Relaxed structures from a DFT study of an O vacancy in a stack of orthorhombic Hf0.5Zr0.5O2 between W(001) electrodes

They can include metastable forms and reference structures, such as a clean host or a free molecule. Learned potentials proposed many of the starting structures, and made any amorphous part.

A periodic cell (Hf30O119W78Zr30), relaxed in HSE06:
257
Lattice="11.3919 0 0 0.3881 11.6729 0 0.2704 -0.4301 26.0584" pbc="T T T"
W 8.235 4.18 0.043
W 10.242 6.952 0.034
W 0.63 9.616 0.002
W 10.873 2.406 0.083
W 3.965 3.317 0.107
W 9.486 11.437 0.059
W 8.687 1.993 1.427
W 10.551 4.693 1.43
W 9.81 9.144 1.448
W 2.807 10.038 1.423
W 7.25 10.933 1.433
W 11.271 0.182 1.464
W 4.237 1.088 1.518
W 1.714 2.884 1.463
W 6.137 3.763 1.471
W 3.599 5.536 1.51
W 7.989 6.463 1.45
W 1.008 7.389 1.474
W 5.427 8.28 1.526
W 2.085 0.62 3.109
W 6.483 1.524 3.07
W 10.904 2.438 3.098
W 3.91 3.325 3.142
W 8.345 4.227 3.119
W 1.34 5.106 3.068
W 5.791 6.02 3.084
W 10.183 6.92 3.104
W 3.21 7.791 3.079
W 7.619 8.698 3.09
W 0.645 9.598 3.112
W 5.029 10.481 3.071
W 9.466 11.387 3.092
W 7.256 10.957 4.528
W 11.292 0.18 4.599
W 4.289 1.071 4.6
W 8.705 1.993 4.587
W 1.728 2.876 4.596
W 6.135 3.776 4.594
W 10.52 4.688 4.611
W 3.554 5.559 4.636
W 7.985 6.482 4.643
W 1 7.352 4.622
W 9.847 9.149 4.641
W 2.847 10.048 4.594
W 5.414 8.244 4.651
W 6.523 1.571 6.218
W 10.913 2.44 6.192
W 1.301 5.05 6.211
W 5.769 5.96 6.194
W 3.185 7.801 6.212
W 7.644 8.789 6.227
W 0.692 9.622 6.233
W 5.04 10.45 6.2
W 9.464 11.384 6.178
W 2.093 0.606 6.281
W 3.92 3.346 6.274
W 8.282 4.236 6.278
W 10.174 6.899 6.298
W 7.245 11.03 7.489
W 4.338 1.073 7.586
W 11.126 0.143 7.675
W 8.967 1.99 7.691
W 1.713 2.866 7.657
W 6.054 3.805 7.734
W 10.368 4.654 7.74
W 1.027 7.329 7.682
W 2.956 9.973 7.712
W 3.463 5.588 7.829
W 7.914 6.836 7.82
W 5.416 7.856 7.836
W 10.175 9.132 7.91
O 9.919 1.002 9.337
O 1.93 6.207 9.263
O 4.441 6.856 9.301
O 7.202 11.091 9.391
O 4.405 0.987 9.587
O 0.942 2.471 9.639
O 6.082 3.383 9.716
O 10.986 4.808 9.749
O 3.194 10.338 9.678
Hf 2.372 0.721 9.751
O 9.695 9.695 9.798
Hf 7.74 9.161 9.95
Hf 1.741 4.341 10.244
Hf 9.104 5.908 10.206
Hf 6.344 1.31 10.251
Hf 10.342 2.826 10.313
Hf 5.475 5.249 10.362
Hf 4.258 8.776 10.39
Hf 11.024 11.113 10.546
Hf 0.915 7.505 10.559
O 3.556 4.626 11.268
O 6.064 9.158 11.258
O 1.123 -0.093 11.387
O 10.496 6.896 11.395
O 2.625 2.066 11.486
O 7.883 2.193 11.457
O 7.374 5.837 11.485
O 11.788 9.253 11.46
O 9.386 4.292 11.563
O 2.651 8.118 11.581
O 4.927 6.899 11.691
O 7.428 11.437 11.666
O 10.418 1.333 11.821
O 0.475 3.543 11.908
O 1.401 5.909 11.862
O 8.324 8.359 11.852
O 5.21 1.349 12.066
O 3.961 10.36 12.103
O 5.746 4.101 12.236
O 9.929 10.673 12.273
Zr 0.97 1.656 12.705
Zr 4.114 2.918 12.688
Zr 7.673 3.928 12.737
Zr 6.59 7.572 12.729
Zr 2.095 9.954 12.736
Zr 8.495 0.659 12.793
Zr 11.009 5.195 12.846
Zr 3.306 6.279 12.784
Zr 10.111 8.702 12.778
Zr 5.769 11.018 12.778
O 5.976 9.242 13.937
O 1.091 -0.066 13.962
O 2.612 2.104 14.03
O 3.445 4.603 13.981
O 10.437 6.95 13.956
O 0.557 9.11 14.033
O 7.088 -0.215 14.142
O 7.962 2.314 14.063
O 9.473 4.473 14.052
O 5.019 6.753 14.129
O 2.56 7.312 14.417
O 11.552 2.631 14.469
O 7.062 4.968 14.538
O 0.814 5.242 14.541
O 7.761 7.553 14.464
O 4.64 0.232 14.583
O 9.77 0.595 14.583
O 5.248 2.898 14.625
O 9.51 9.537 14.617
O 3.202 9.877 14.599
Hf 2.747 0.206 15.33
Hf 9.695 2.558 15.328
Hf 1.876 3.635 15.315
Hf 5.169 4.884 15.319
Hf 8.742 5.995 15.325
Hf 0.682 7.279 15.304
Hf 4.275 8.32 15.343
Hf 7.591 9.592 15.314
Hf 11.201 10.681 15.279
Hf 6.315 1.346 15.368
O 10.325 6.718 16.473
O 5.824 9.053 16.529
O 2.475 1.896 16.568
O 7.871 2.073 16.61
O 9.375 4.248 16.577
O 3.397 4.387 16.553
O 7.31 11.234 16.605
O 1.334 11.388 16.551
O 4.904 6.57 16.659
O 11.829 8.914 16.652
O 0.7 3.639 17.031
O 1.37 6.296 17.049
O 8.245 8.598 17.039
O 10.047 10.672 17.001
O 5.184 1.34 17.12
O 10.33 1.63 17.068
O 5.843 3.973 17.139
O 7.632 5.991 17.12
O 3.123 8.324 17.069
O 3.759 10.947 17.104
Zr 8.634 0.512 17.85
Zr 11.015 5.181 17.766
Zr 10.084 8.69 17.843
Zr 0.819 1.584 17.876
Zr 4.109 2.885 17.898
Zr 7.721 3.948 17.887
Zr 3.21 6.33 17.904
Zr 6.535 7.542 17.876
Zr 2.059 9.87 17.921
Zr 5.633 11.006 17.869
O 10.431 6.96 18.967
O 7.058 -0.169 19.101
O 1.216 -0.054 19.103
O 2.568 2.213 19.107
O 9.538 4.455 19.122
O 3.55 4.656 19.106
O 5.957 9.326 19.102
O 7.997 2.301 19.195
O 5.092 6.857 19.274
O 0.571 9.158 19.372
O 9.804 0.589 19.529
O 0.866 5.251 19.52
O 9.454 9.76 19.459
O 4.666 0.314 19.627
O 11.527 2.606 19.587
O 7.837 7.642 19.574
O 3.351 9.832 19.644
O 7.089 4.909 19.708
O 2.648 7.299 19.66
O 5.25 2.91 19.777
Hf 0.675 7.195 20.246
Hf 8.845 6.052 20.33
Hf 7.593 9.661 20.254
Hf 9.667 2.557 20.445
Hf 1.806 3.642 20.378
Hf 5.166 4.983 20.388
Hf 2.835 0.052 20.489
Hf 6.453 1.333 20.453
Hf 4.353 8.34 20.631
Hf 11.124 10.733 20.585
O 10.423 6.653 21.438
O 3.351 4.448 21.649
O 7.512 11.177 21.594
O 2.555 1.851 21.661
O 9.429 4.3 21.744
O 6.181 8.907 21.718
O 1.445 11.29 21.656
O 7.919 2.198 21.793
O 10.292 1.081 21.918
O 4.854 6.522 21.896
O 0.576 3.441 22.043
O 7.644 6.209 22.018
O 1.335 6.384 21.987
O 10.45 9.549 21.955
O 5.28 1.203 22.137
O 4.096 10.79 22.157
O 3.114 8.274 22.298
Zr 4.245 2.824 22.515
Zr 7.499 4.268 22.676
Zr 0.806 1.355 22.776
Zr 11.181 5.303 22.803
Zr 3.07 6.304 23.046
Zr 6.023 10.967 23.009
Zr 6.426 7.387 23.329
Zr 8.889 1.245 23.544
Zr 2.903 9.831 23.712
O 6.968 0.622 24.04
O 1.554 5.049 24.009
O 8.073 8.392 23.995
Zr 10.233 8.935 23.965
O 1.905 0.228 24.112
O 6.461 5.362 24.061
O 10.428 6.666 24.11
O 0.956 9.209 24.05
O 5.27 9.367 24.133
O 9.766 11.009 24.116
O 10.863 1.922 24.221
O 8.398 3.253 24.203
O 4.02 3.294 24.319
W 6.492 0.757 25.928
W 1.77 5.038 25.91
W 5.979 5.817 25.916
W 2.41 0.1 26.047
W 3.667 7.134 25.985
W 7.803 8.167 26.021
W 5.219 10.182 25.953
